Relaxed surfaces of WMn2B2C (Cmmm)

Miller indices refer to the conventional cell with roughly a = 3.0 Å, b = 12.2 Å, c = 3.0 Å. A slab's termination, or an adsorbate's site, needn't be the most stable one. Unless it was free, the lattice is the bulk crystal's, which may come from another functional.

A (010) slab (4 B, 2 C, 4 Mn and 2 W atoms, net moment 2.2 μB), relaxed in r2SCAN with the first 5 atoms held:
12
Lattice="3.0055 0 0 0 3.0419 0 0 0 24.7178" pbc="T T F"
B 1.503 0 9.808
B 0 0 10.876
Mn 1.503 1.521 11.404
W 0 0 13.314
C 1.503 1.521 13.314
C 0 1.521 7.254
W 1.503 0 7.552
Mn 0 1.521 9.295
Mn 1.503 1.521 15.234
B 0 0 15.759
B 1.503 0 16.761
Mn 0 1.521 17.429
